Relaxed surfaces of CsZn4SbTe3O16 (P-1)

Miller indices refer to the conventional cell with roughly a = 10.6 Å, b = 6.1 Å, c = 11.0 Å, alpha = 73.8°, beta = 90.7°, gamma = 90.0°. A slab's termination, or an adsorbate's site, needn't be the most stable one. Unless it was free, the lattice is the bulk crystal's, which may come from another functional.

A (100) slab (4 Cs, 64 O, 4 Sb, 12 Te and 16 Zn atoms), relaxed in PBEsol:
100
Lattice="10.9252 0 0 -3.4531 11.7898 0 0 0 26.9463" pbc="T T F"
Cs 4.636 2.89 8.546
O 8.672 0.975 8.714
O 7.784 3.846 8.714
O 6.925 6.848 8.711
O 6.091 9.764 8.709
O 0.267 0.081 9.536
O -1.475 5.958 9.513
O -0.57 3.047 9.56
O -2.307 8.918 9.561
Zn 0.177 4.854 9.937
Te 7.665 5.452 9.917
Zn -0.696 7.792 9.926
Zn -1.561 10.751 9.941
Te 5.941 11.337 9.913
O 2.756 0.833 9.994
Zn 1 1.891 9.995
Te 8.563 2.504 9.977
O 1.98 3.754 10.007
O 0.989 6.685 9.997
Te 6.821 8.401 9.962
O 0.195 9.669 10.007
O 5.934 4.914 10.489
O 4.219 10.851 10.509
O 6.813 2.007 10.574
O 5.102 7.892 10.594
O 9.303 1.123 11.223
O 8.414 4.079 11.225
O 7.56 6.985 11.222
O 6.701 9.98 11.218
O 4.074 2.835 11.597
O 3.215 5.698 11.608
O 2.316 8.728 11.618
O 1.485 11.592 11.61
Zn 6.903 0.401 11.881
Sb 3.28 0.958 11.884
Te 2.395 3.904 11.884
Zn 5.182 6.306 11.88
Sb 1.546 6.854 11.857
Zn 4.301 9.28 11.861
Te 0.651 9.794 11.861
Zn 6.093 3.395 11.954
O 0.722 4.934 12.035
O -0.183 8.008 12.045
O -1.019 10.862 12.036
O 1.552 2.115 12.051
O 6.55 1.901 13.212
O 5.793 4.915 13.164
O 4.775 7.809 13.205
O 4.039 10.776 13.15
Cs 0 0 13.473
Cs -1.727 5.895 13.473
O 2.697 3.981 13.742
O 0.922 9.889 13.734
O 3.433 1.014 13.796
O 1.68 6.875 13.782
O 8.491 0.928 14.91
O 7.655 3.782 14.902
O 6.75 6.856 14.912
O 5.92 9.675 14.895
Zn 1.379 8.394 14.992
Te 6.821 1.996 15.085
Zn 3.171 2.51 15.086
Sb 5.926 4.936 15.089
Zn 2.29 5.484 15.066
Te 5.077 7.886 15.062
Sb 4.192 10.832 15.062
Zn 0.569 11.389 15.066
O 5.987 0.198 15.337
O 5.156 3.062 15.328
O 4.257 6.092 15.339
O 3.398 8.955 15.349
O 0.771 1.809 15.728
O -0.088 4.805 15.725
O -0.942 7.711 15.722
O -1.831 10.667 15.723
O 3.253 0.939 16.437
O 2.37 3.898 16.353
O 0.659 9.783 16.373
O 1.538 6.876 16.457
O 7.277 2.121 16.939
O 6.483 5.105 16.95
O 5.492 8.036 16.939
Te 1.531 0.453 17.033
Zn 9.033 1.039 17.005
Te 0.652 3.389 16.984
Zn 8.168 3.998 17.02
Te -0.193 6.338 17.029
Zn 7.296 6.936 17.009
Te -1.091 9.286 16.97
Zn 6.472 9.899 16.951
O 4.716 10.956 16.953
O 9.779 2.872 17.385
O 8.947 5.832 17.433
O 8.042 8.743 17.386
O 7.205 11.709 17.41
O 1.381 2.025 18.238
O 0.547 4.942 18.235
O -0.312 7.944 18.232
O -1.2 10.815 18.232
Cs 2.836 8.899 18.401

A (001) slab (4 Cs, 64 O, 4 Sb, 12 Te and 16 Zn atoms), relaxed in PBEsol:
100
Lattice="10.5671 0 0 0.0018 12.2851 0 0 0 26.864" pbc="T T F"
Cs 5.481 1.572 8.468
O 8.698 1.6 8.681
O 8.718 4.531 8.675
O 8.72 7.741 8.661
O 8.727 10.703 8.665
O 0.385 0.007 9.614
O 0.346 3.068 9.594
O 0.355 6.136 9.616
O 0.326 9.219 9.591
Te 9.006 3.082 9.938
Sb 8.967 6.149 9.872
Zn 1.476 7.675 9.945
Te 8.981 9.212 9.913
Zn 1.496 10.746 9.94
Sb 8.999 12.276 9.887
O 3.036 0.02 10.02
Zn 1.49 1.539 9.987
O 2.976 3.052 10.049
Zn 1.496 4.613 9.955
O 2.977 6.133 10.036
O 2.922 9.225 10.045
O 7.112 0.035 10.492
O 7.135 3.049 10.473
O 7.118 6.133 10.523
O 7.132 9.225 10.464
O 9.251 1.58 11.242
O 9.241 4.55 11.242
O 9.236 7.732 11.229
O 9.235 10.716 11.232
O 4.754 1.552 11.609
O 4.744 4.582 11.615
O 4.735 7.703 11.61
O 4.74 10.733 11.62
Zn 6.92 7.682 11.729
Zn 6.911 10.754 11.718
Zn 7.025 1.534 11.824
Zn 6.919 4.608 11.753
Te 3.491 6.143 11.845
Te 3.497 0.002 11.852
Te 3.447 3.074 11.896
Te 3.435 9.21 11.864
O 2.153 4.599 12.047
O 2.15 7.67 12.045
O 2.159 10.781 12.044
O 2.156 1.522 12.05
O 6.898 3.074 13.137
O 6.871 9.221 13.116
O 6.874 12.272 13.146
O 6.878 6.149 13.157
Cs 0 0 13.432
Cs 0.001 6.143 13.432
O 3.694 0.013 13.718
O 3.698 3.064 13.748
O 3.691 6.137 13.707
O 3.671 9.211 13.727
O 8.41 1.504 14.82
O 8.419 4.615 14.819
O 8.416 7.686 14.817
O 8.413 10.763 14.814
Te 7.134 3.075 15
Te 7.078 6.142 15.019
Te 7.122 9.211 14.968
Zn 3.544 10.751 15.04
Te 7.071 12.284 15.012
Zn 3.658 1.531 15.146
Zn 3.649 4.603 15.135
Zn 3.65 7.677 15.111
O 5.829 1.552 15.244
O 5.825 7.703 15.249
O 5.834 4.582 15.254
O 5.815 10.733 15.255
O 1.334 1.569 15.632
O 1.333 4.554 15.635
O 1.328 7.735 15.622
O 1.318 10.705 15.622
O 3.451 6.152 16.341
O 3.437 3.061 16.4
O 3.434 9.236 16.391
O 3.457 12.25 16.372
O 7.647 3.06 16.819
O 7.592 6.152 16.828
O 7.593 9.233 16.815
O 7.532 12.265 16.844
Zn 9.073 1.539 16.924
Zn 9.093 4.61 16.919
Zn 9.073 7.672 16.909
Te 1.563 9.203 16.926
Zn 9.079 10.746 16.877
Sb 1.57 0.009 16.977
Te 1.588 3.073 16.951
Sb 1.602 6.136 16.992
O 10.214 6.149 17.248
O 10.243 3.066 17.273
O 10.223 9.217 17.27
O 10.184 12.278 17.25
O 1.842 1.582 18.199
O 1.849 4.544 18.203
O 1.851 7.754 18.189
O 1.87 10.686 18.183
Cs 5.088 10.714 18.396

A (10-1) slab (4 Cs, 64 O, 4 Sb, 12 Te and 16 Zn atoms), relaxed in PBEsol:
100
Lattice="6.1426 0 0 3.0723 14.7978 0 0 0 33.1581" pbc="T T F"
O 4.625 9.36 8.155
O 7.655 9.364 8.158
O 3.067 6.994 8.395
O 6.142 6.969 8.447
Te 3.069 8.701 9.191
Te 6.139 8.69 9.244
Zn 1.534 5.934 9.379
Zn 4.604 5.94 9.382
O 3.071 4.919 10.006
O 6.138 4.858 9.994
O 3.073 10.259 10.289
O 6.136 10.27 10.325
O 4.595 7.983 10.368
O 7.685 7.989 10.372
O 1.473 2.627 10.81
O 4.666 2.608 10.829
Zn 7.681 10.834 11.447
Zn 4.599 10.887 11.445
Sb 3.066 3.655 11.506
Te 6.144 3.696 11.53
O 1.486 4.764 12.329
O 4.655 4.772 12.32
O 3.056 11.79 12.423
O 6.152 11.831 12.484
Cs 3.07 7.221 12.821
Cs 4.625 0.001 12.925
O 3.088 2.733 13.249
O 6.13 2.719 13.206
O 4.661 9.791 13.32
O 7.62 9.779 13.334
Te 6.139 10.833 14.127
Sb 3.071 10.85 14.143
Zn 1.536 3.513 14.255
Zn 4.607 3.603 14.253
O 4.65 11.944 14.848
O 7.633 11.955 14.848
O 3.063 4.533 15.241
O 6.15 4.525 15.22
O 1.549 6.813 15.341
O 4.591 6.812 15.345
O 3.077 9.638 15.634
O 1.512 1.937 15.708
O 4.629 1.928 15.69
O 6.136 9.74 15.669
O 6.152 14.419 15.74
O 3.063 14.375 15.808
Te 6.142 6.029 16.338
Te 3.069 6.007 16.403
Zn 4.622 13.175 16.507
Zn 7.69 8.853 16.601
Zn 7.665 13.168 16.557
Zn 4.59 8.846 16.651
Te 3.071 1.216 16.755
Te 6.14 1.194 16.82
O 3.061 7.602 17.418
O 6.149 7.646 17.35
O 1.511 5.295 17.468
O 4.628 5.286 17.45
O 3.077 12.281 17.489
O 6.135 12.383 17.524
O 1.549 0.411 17.813
O 4.591 0.41 17.817
O 3.077 2.69 17.917
O 6.133 2.698 17.938
O 4.563 10.077 18.31
O 7.722 10.066 18.311
Zn 1.533 3.62 18.905
Zn 4.604 3.71 18.903
Te 3.073 11.188 19.031
Sb 6.141 11.171 19.015
O 4.552 12.23 19.838
O 7.734 12.242 19.824
O 3.052 4.49 19.909
O 6.153 4.504 19.953
Cs 1.515 7.222 20.233
Cs 3.07 0.002 20.337
O 3.061 10.19 20.674
O 6.156 10.231 20.735
O 1.485 2.451 20.838
O 4.654 2.46 20.829
Te 6.138 3.528 21.628
Sb 3.074 3.568 21.652
Zn 4.613 11.134 21.713
Zn 7.674 11.187 21.711
O 1.474 4.615 22.329
O 4.667 4.596 22.348
O 3.076 11.751 22.833
O 4.617 14.038 22.79
O 7.67 14.032 22.786
O 6.14 11.762 22.869
O 3.07 2.304 23.152
O 6.145 2.366 23.164
Zn 1.536 1.283 23.776
Zn 4.606 1.289 23.78
Te 3.073 13.331 23.914
Te 6.143 13.32 23.967
O 6.141 0.254 24.711
O 3.073 0.23 24.764
O 4.587 12.661 25.003
O 7.7 12.657 25.001

A (101) slab (4 Cs, 64 O, 4 Sb, 12 Te and 16 Zn atoms), relaxed in PBEsol:
100
Lattice="6.1426 0 0 3.0693 14.9736 0 0 0 33.0409" pbc="T T F"
O 1.595 1.975 8.148
O 4.539 1.978 8.151
O 3.064 14.477 8.418
O 6.138 14.522 8.387
Te 3.066 1.285 9.215
Sb 6.139 1.312 9.166
Zn 4.601 13.585 9.309
Zn 7.673 13.581 9.305
O 3.069 12.412 9.995
O 6.137 12.441 9.988
O 3.063 2.892 10.321
O 1.581 0.568 10.365
O 4.553 0.574 10.369
O 6.143 2.897 10.358
O 4.627 10.202 10.837
O 7.651 10.219 10.823
Zn 4.602 3.416 11.363
Zn 1.532 3.463 11.359
Te 3.065 11.263 11.498
Te 6.142 11.321 11.518
O 4.592 12.38 12.271
O 7.687 12.375 12.28
O 3.076 4.455 12.468
O 6.134 4.513 12.496
Cs 3.064 14.868 12.776
Cs 4.643 7.593 12.95
O 3.078 10.329 13.149
O 6.13 10.395 13.192
O 1.521 2.486 13.36
O 4.619 2.481 13.358
Te 3.071 3.528 14.119
Te 6.14 3.583 14.131
Zn 4.591 11.226 14.336
Zn 7.692 11.169 14.333
O 1.555 4.651 14.834
O 4.584 4.665 14.826
O 3.062 12.224 15.096
O 6.145 12.181 15.202
O 4.66 14.528 15.304
O 7.623 14.543 15.318
O 3.078 2.436 15.643
O 6.134 2.462 15.634
O 4.56 9.544 15.608
O 7.722 9.548 15.622
O 6.123 7.14 15.689
O 3.084 7.195 15.662
Sb 3.067 13.691 16.339
Te 6.143 13.706 16.315
Zn 1.534 6.094 16.416
Zn 1.536 1.456 16.538
Zn 4.605 6.088 16.502
Zn 4.607 1.451 16.625
Te 3.067 8.812 16.726
Sb 6.143 8.828 16.702
O 3.057 0.35 17.379
O 6.161 0.404 17.352
O 3.063 5.108 17.398
O 6.15 5.083 17.407
O 4.651 12.974 17.433
O 7.631 12.971 17.419
O 4.55 7.99 17.737
O 7.73 7.975 17.723
O 3.065 10.337 17.838
O 6.148 10.294 17.945
O 1.557 2.88 18.215
O 4.586 2.894 18.207
Zn 4.619 11.292 18.705
Zn 7.661 11.35 18.708
Te 3.07 4.016 18.922
Te 6.143 3.962 18.91
O 1.522 5.064 19.683
O 4.62 5.059 19.681
O 3.08 12.123 19.849
O 6.132 12.189 19.892
Cs 4.568 14.925 20.091
Cs 6.146 7.65 20.265
O 6.149 3.032 20.545
O 3.065 3.09 20.573
O 4.619 10.138 20.77
O 7.666 10.143 20.761
Te 3.069 11.197 21.523
Te 6.145 11.255 21.543
Zn 1.539 4.129 21.678
Zn 4.609 4.082 21.682
O 4.584 12.316 22.204
O 7.702 12.299 22.218
O 6.141 4.647 22.682
O 3.078 4.652 22.72
O 1.588 6.97 22.672
O 4.56 6.977 22.676
O 6.141 10.107 23.046
O 3.074 10.077 23.053
Zn 4.609 8.933 23.732
Zn 7.68 8.937 23.736
Te 3.075 6.26 23.826
Sb 6.145 6.232 23.875
O 6.146 8.041 24.623
O 3.073 7.996 24.654
O 1.602 5.567 24.89
O 4.546 5.569 24.893

A (012) slab (6 Cs, 96 O, 6 Sb, 18 Te and 24 Zn atoms), relaxed in PBEsol:
150
Lattice="10.5671 0 0 -0.1225 13.9571 0 0 0 30.7617" pbc="T T F"
O 8.176 7.071 7.856
O 6.325 9.836 8.066
O 8.592 11.42 8.078
O 0.33 5.803 8.302
O 2.837 5.574 8.431
O 5.261 6.764 8.398
Cs 0.607 9.14 8.487
Sb 9.088 5.656 8.648
Zn 6.651 8.024 8.585
O 8.546 3.781 8.787
O 1.145 12.272 8.756
Zn 9.854 12.401 8.983
Te 7.138 11.032 9.215
Te 3.794 6.691 9.513
Zn 1.432 4.748 9.609
O 6.667 12.703 9.678
O 3.404 8.475 9.823
O 3.467 12.127 10.278
O 8.375 10.03 10.388
O 2.095 0.464 10.528
O 0.193 3.448 10.451
O 8.971 5.642 10.614
O 6.853 7.8 10.58
Te 1.655 12.577 10.57
Zn 3.825 10.308 10.72
Cs 5.142 0.875 10.832
O 2.81 3.595 10.824
Te 8.875 3.57 10.784
O 5.855 10.268 10.767
O 10.2 12.779 10.84
O 4.794 5.651 10.856
O 8.65 1.664 10.961
O 2.301 6.194 10.978
O 1.371 10.566 10.975
O 7.015 3.951 11.079
Zn 6.872 5.941 11.111
Zn 1.502 2.081 11.437
Te 7.168 9.257 11.804
Te 3.335 4.934 12.079
Zn 9.2 11.931 12.239
O 3.49 10.041 12.635
O 1.843 12.489 12.641
O 9.123 3.577 12.723
O 0.303 1.36 12.835
O 8.42 8.083 12.823
O 7.625 10.713 12.9
Sb 8.954 1.515 12.989
O 4.665 3.695 12.97
O 6.816 5.857 13.034
Sb 1.579 10.5 12.957
O 2.969 1.508 13.07
Zn 6.788 3.844 13.168
Zn 3.739 8.245 13.209
O 5.882 8.463 13.164
O 7.056 1.882 13.347
O 3.734 6.317 13.318
O 10.255 10.71 13.26
O 2.124 4.102 13.39
O 8.576 13.456 13.36
O 1.418 8.507 13.459
Zn 1.574 0.139 13.796
Te 7.202 7.29 14.187
Te 3.4 2.854 14.305
Zn 9.033 9.94 14.537
O 1.902 10.532 15.042
O 9.13 1.455 15.05
O 0.156 13.219 15.092
O 6.839 3.871 15.211
O 8.452 6.119 15.178
O 3.485 8.301 15.194
O 4.684 1.607 15.257
Zn 6.807 1.829 15.352
Cs 0.001 4.055 15.381
Zn 3.762 6.28 15.41
Te 1.583 8.584 15.402
O 7.63 8.705 15.36
Cs 5.223 11.033 15.381
O 2.816 13.362 15.401
Te 8.864 13.483 15.36
O 5.885 6.503 15.504
O 2.117 1.99 15.584
O 3.73 4.238 15.551
O 6.962 13.765 15.567
O 1.439 6.655 15.712
O 10.29 8.847 15.67
O 8.544 11.535 15.72
Zn 1.413 12.127 16.225
Te 7.169 5.256 16.457
Te 3.367 0.819 16.574
Zn 8.995 7.97 16.966
O 9.028 13.559 17.303
O 6.835 1.792 17.444
O 8.445 4.007 17.372
O 3.513 6.228 17.415
O 1.871 8.611 17.402
O 0.191 11.357 17.502
Zn 3.781 4.266 17.593
O 4.565 13.603 17.598
Zn 6.707 13.822 17.552
O 3.753 2.252 17.727
O 7.6 6.602 17.691
O 5.904 4.415 17.792
Sb 1.615 6.594 17.772
Sb 8.867 11.567 17.805
O 2.149 0.027 17.939
O 10.266 6.75 17.926
O 2.821 11.354 17.862
O 1.446 4.532 18.039
O 8.603 9.577 18.12
O 6.957 12.026 18.127
Zn 1.246 10.136 18.523
Te 7.234 3.176 18.683
Te 3.278 12.81 18.957
Zn 9.067 6.029 19.324
Zn 3.697 2.168 19.651
O 3.554 4.159 19.683
O 8.267 1.916 19.784
O 1.919 6.445 19.801
O 9.075 11.501 19.787
O 5.775 2.459 19.906
O 7.759 4.514 19.938
Cs 5.427 7.235 19.93
O 0.247 9.287 19.922
Te 1.694 4.54 19.978
O 4.592 11.799 19.994
Zn 6.622 11.759 20.042
O 1.598 2.468 20.148
O 3.716 0.31 20.182
O 8.474 7.646 20.234
Te 8.792 9.489 20.192
O 10.376 4.662 20.311
O 2.072 12.037 20.374
O 6.979 9.94 20.484
O 7.043 13.592 20.939
O 3.78 9.364 21.084
Te 6.775 1.419 21.249
Zn 9.137 3.362 21.152
Te 3.309 11.035 21.546
Zn 0.592 9.665 21.779
O 2.023 4.328 21.975
O 9.301 9.795 22.006
Sb 1.481 2.454 22.113
Zn 3.917 0.086 22.176
O 7.732 2.536 22.331
Cs 9.839 12.927 22.275
O 5.308 1.345 22.364
O 10.238 2.307 22.46
O 1.854 10.647 22.684
O 4.121 12.231 22.696
O 2.393 1.039 22.905

A (2-10) slab (6 Cs, 96 O, 6 Sb, 18 Te and 24 Zn atoms), relaxed in PBEsol:
150
Lattice="10.9254 0 0 -3.3339 15.8567 0 0 0 30.5354" pbc="T T F"
O 4.031 7.603 8.028
O 0.714 4.726 8.453
Te 9.818 4.513 8.785
O 9.782 2.262 9.123
O 9.499 6.399 9.055
Cs 1.007 8.334 9.098
Zn 1.952 4.159 9.745
Sb 4.825 7.443 9.654
O 6.647 8.264 9.82
O 0.34 11.445 9.794
O 3.727 3.305 10.165
O 5.386 5.65 10.182
Zn 8.234 7.062 10.21
O 7.988 10.968 10.187
O 1.212 2.503 10.542
O 9.974 4.252 10.759
O 5.408 10.594 10.784
Te 10.267 2.237 10.926
O 2.704 5.57 10.863
O 2.737 11.866 10.926
O 10.427 0.233 11.033
O 3.751 8.267 10.998
Te 6.993 9.768 11.257
Zn 3.628 10.254 11.293
Zn 2.859 1.835 11.396
Cs 3.766 14.939 11.369
Te 4.252 4.654 11.473
Te 0.913 11.856 11.504
O 8.591 8.569 11.608
Zn -2.547 12.278 11.615
O 0.869 13.719 11.585
O 8.527 2.268 11.747
O 7.695 6.053 11.771
O 1.209 9.764 11.805
O 5.893 3.594 11.982
Zn 7.874 4.165 12.02
O 4.542 1.002 12.076
O 2.035 0.204 12.256
O -0.851 11.612 12.262
O 6.208 8.408 12.61
Te 0.232 0.03 12.841
O 3.419 3.371 12.794
O 7.432 10.874 12.765
O 0.007 2.006 12.88
O 4.565 5.9 12.884
O -2.844 13.845 12.887
Zn 0.448 15.132 12.877
Zn 4.221 7.85 12.953
Sb 7.874 7.382 13.195
O 3.556 9.772 13.214
Sb 5.094 2.358 13.418
Zn -1.678 10.305 13.512
O 1.565 11.629 13.528
O 6.079 15.763 13.592
Te 1.699 9.663 13.66
Zn 8.744 1.912 13.822
O 1.968 7.665 13.765
O 6.752 1.262 13.924
O 8.355 3.878 13.895
O 9.547 6.396 13.867
O 2.172 14.655 14.012
O -0.071 9.448 14.268
O -0.385 13.932 14.306
O 8.365 8.775 14.456
O 7.061 6.192 14.637
O -2.418 15.695 14.723
O 4.278 1.086 14.797
O 5.305 3.675 14.833
Zn 5.103 5.634 14.844
Te -2.163 13.735 14.877
O 4.323 7.542 15.036
O -1.995 11.741 14.952
Zn 1.331 13.07 14.992
Te 8.743 5.215 15.187
Te 5.877 0.126 15.348
Cs 1.847 2.671 15.268
Cs 5.643 10.599 15.268
Zn -0.97 8.128 15.543
O 6.963 13.656 15.5
O 2.355 9.458 15.583
O 9.315 1.666 15.702
O -0.584 4.255 15.738
Te 2.523 7.463 15.659
Zn 6.183 15.564 15.691
O 2.778 5.503 15.812
O 4.225 15.006 15.898
O 2.921 12.423 16.079
O 0.745 7.267 16.23
O 0.431 11.75 16.268
O 9.114 6.543 16.524
O 6.265 1.464 16.64
O 7.867 4.08 16.612
Zn 5.875 3.43 16.714
O 1.739 14.803 16.668
O -1.608 13.534 16.771
O 5.207 5.435 16.943
Te -1.339 11.535 16.876
O -1.204 9.57 17.007
Zn 2.038 10.894 17.024
Sb 9.526 2.984 17.118
O 7.73 11.426 17.321
Sb 3.412 13.816 17.341
O 3.205 7.354 17.648
Zn 7.065 13.348 17.582
O 0.276 1.971 17.741
O 3.687 3.336 17.656
Te 3.463 5.312 17.695
Zn -0.087 6.066 17.658
O 6.72 15.298 17.652
O 3.854 10.324 17.77
O 5.078 12.791 17.926
O 1.659 5.137 18.279
O 1.211 9.586 18.273
Zn 6.745 1.176 18.515
O -0.848 4.339 18.46
O 8.727 1.748 18.554
O -0.849 11.434 18.73
O 6.093 3.073 18.788
O 3.591 15.145 18.765
Zn 2.907 8.92 18.921
O 2.695 12.63 18.928
O -0.509 7.479 18.95
Te -0.552 9.342 19.031
Te 10.367 0.687 19.063
Zn 0.835 3.506 19.139
Cs 7.52 6.259 19.167
Zn 7.658 10.944 19.243
Te 4.293 11.43 19.278
O 4.192 5.108 19.503
O 7.535 12.931 19.538
Te 4.352 3.105 19.61
O 8.549 9.333 19.609
O -2.343 15.629 19.672
O 4.646 1.09 19.776
O 5.878 10.604 19.751
O 2.482 2.839 19.993
O 3.298 10.231 20.348
Zn 3.052 14.137 20.325
O -0.032 2.037 20.371
O 5.9 15.549 20.353
O 0.021 9.753 20.741
O 4.639 12.934 20.715
Zn 1.742 1.183 20.79
Sb 6.461 13.756 20.881
O 4.838 3.08 21.412
Cs -0.646 12.864 21.437
O 1.787 14.8 21.48
Te 4.802 0.829 21.75
O 2.98 0.616 22.082
O 7.255 13.595 22.507

A (-111) slab (4 Cs, 64 O, 4 Sb, 12 Te and 16 Zn atoms), relaxed in PBEsol with the first 38 atoms held:
100
Lattice="10.9252 0 0 1.8458 12.0817 0 0 0 26.4117" pbc="T T F"
Te 1.555 2.788 11.409
Zn 7.842 9.116 11.55
O 3.307 2.147 11.648
Zn 2.114 6.421 11.781
O 10.147 8.245 11.841
Te 6.842 0.438 11.873
O 0.897 0.978 11.996
Te 4.202 8.785 11.965
Zn 8.93 2.803 12.056
O 7.737 7.077 12.189
Zn 3.202 0.108 12.288
Te 9.489 6.436 12.428
O 11.273 5.93 12.738
O 5.159 0.16 12.935
O 7.22 2.021 12.893
O 2.557 8.41 12.967
O 4.52 10.372 12.953
O 8.803 4.646 13.066
O 9.5 11.504 13.346
O 1.38 3.128 13.397
O 5.04 7.684 13.41
O 2.891 5.751 13.519
O 7.613 9.444 13.476
O 9.814 1.859 13.65
Te 0.663 1.311 13.949
Zn 6.966 7.674 14.083
O 2.429 0.656 14.17
Zn 1.2 5.032 14.366
O 9.29 6.828 14.392
Cs 4.659 3.182 14.496
Sb 3.363 7.347 14.541
Cs 11.044 9.223 14.496
Sb 7.801 11.1 14.451
Zn 8.118 1.333 14.627
O 1.873 11.618 14.6
O 6.889 5.708 14.823
Zn 4.198 10.772 14.91
Te 8.654 5.054 15.044
Cs 12.212 10.935 7.507
O 0.774 4.469 8.152
O 10.888 8.387 8.184
O 3.92 9.128 8.181
O 6.549 10.29 8.243
O 9.324 12.08 8.211
O 9.713 1.684 8.286
O 3.241 5.887 8.459
O 4.029 3.229 8.68
Te 2.475 4.263 8.878
Zn 8.244 10.683 8.967
Zn 10.411 3.268 9.119
Zn 2.966 7.773 9.189
Sb 8.077 1.474 9.258
Sb 5.041 10.168 9.374
O 1.666 2.429 9.511
O 8.693 8.738 9.686
Cs 6.332 5.72 9.761
Zn 4.152 1.619 9.86
Te 10.387 7.873 9.86
O 8.302 3.264 9.98
O 5.175 11.949 10.182
O 6.117 1.478 10.345
O 1.288 7.433 10.251
O 9.652 6.12 10.41
O 3.392 9.86 10.606
O 2.303 4.567 10.831
O 3.871 7.189 10.944
O 5.864 9.022 10.868
O 8.282 10.947 10.926
O 8.576 0.627 10.983
O 10.703 3.373 11.114
O 6.439 0.641 15.449
O 10.447 4.495 15.365
O 3.585 9.014 15.492
O 7.901 3.264 15.592
O 1.607 7.04 15.574
O 6.104 10.844 15.554
O 0.447 1.692 15.876
O 8.519 10.036 15.978
O 4.14 6.278 16.062
O 6.835 8.001 16.288
O 2.12 4.471 16.385
O 8.99 0.42 16.497
Te 12.657 11.911 16.52
Zn 6.041 6.237 16.642
O 8.57 5.4 16.936
O 3.549 11.523 16.861
Te 6.813 9.775 17.045
Te 2.264 6.168 17.161
O 12.268 10.223 17.221
Zn 7.048 0.087 17.261
Zn 10.6 4.563 17.389
Zn 3.318 9.388 17.41
Te 7.688 3.533 17.571
O 6.187 4.62 17.765
O 6.927 1.932 18.02
O 5.263 9.525 18.004
O 11.643 5.919 18.178
O 2.954 7.532 18.197
O 7.662 10.959 18.226
O 9.375 3.347 18.325
